Relaxed surfaces of NaTbCdTe3 (Cmcm)

Miller indices refer to the conventional cell with roughly a = 4.4 Å, b = 14.8 Å, c = 11.7 Å. A slab's termination, or an adsorbate's site, needn't be the most stable one. Unless it was free, the lattice is the bulk crystal's, which may come from another functional.

A (010) slab (4 Cd, 4 Na, 4 Tb and 12 Te atoms), relaxed in r2SCAN+rVV10:
24
Lattice="4.3875 0 0 0 11.6921 0 0 0 29.627" pbc="T T F"
Na 0 2.923 8.207
Te 2.194 0.697 9.049
Te 2.194 5.149 9.049
Te 0 8.769 9.766
Cd 2.194 2.923 10.763
Tb 0 5.921 11.134
Tb 0 11.617 11.134
Cd 2.194 8.769 11.521
Te 0 2.923 12.507
Te 2.194 6.53 13.205
Te 2.194 11.008 13.205
Na 0 8.769 14.559
Na 2.194 2.923 15.068
Te 0 0.684 16.422
Te 0 5.162 16.422
Te 2.194 8.769 17.12
Cd 0 2.923 18.106
Tb 2.194 0.075 18.493
Tb 2.194 5.771 18.493
Cd 0 8.769 18.864
Te 2.194 2.923 19.861
Te 0 6.543 20.578
Te 0 10.996 20.578
Na 2.194 8.769 21.42

A (010) slab (6 Cd, 6 Na, 6 Tb and 18 Te atoms), relaxed in r2SCAN+rVV10 with the first 14 atoms held:
36
Lattice="4.3875 0 0 0 11.6921 0 0 0 36.9851" pbc="T T F"
Na 0 8.769 14.579
Na 2.194 2.923 15.048
Te 0 0.692 16.422
Te 0 5.154 16.422
Te 2.194 8.769 17.122
Cd 0 2.923 18.081
Tb 2.194 0 18.493
Tb 2.194 5.846 18.493
Cd 0 8.769 18.904
Te 2.194 2.923 19.863
Te 0 6.538 20.563
Te 0 11 20.563
Na 2.194 8.769 21.937
Na 0 2.923 22.406
Na 0 2.923 8.21
Te 2.194 0.694 9.052
Te 2.194 5.152 9.052
Te 0 8.769 9.773
Cd 2.194 2.923 10.762
Tb 0 5.921 11.139
Tb 0 11.617 11.139
Cd 2.194 8.769 11.528
Te 0 2.923 12.503
Te 2.194 6.529 13.21
Te 2.194 11.009 13.21
Te 2.194 0.683 23.775
Te 2.194 5.163 23.775
Te 0 8.769 24.482
Cd 2.194 2.923 25.457
Tb 0 0.075 25.846
Tb 0 5.771 25.846
Cd 2.194 8.769 26.223
Te 0 2.923 27.212
Te 2.194 6.54 27.933
Te 2.194 10.998 27.933
Na 0 8.769 28.776
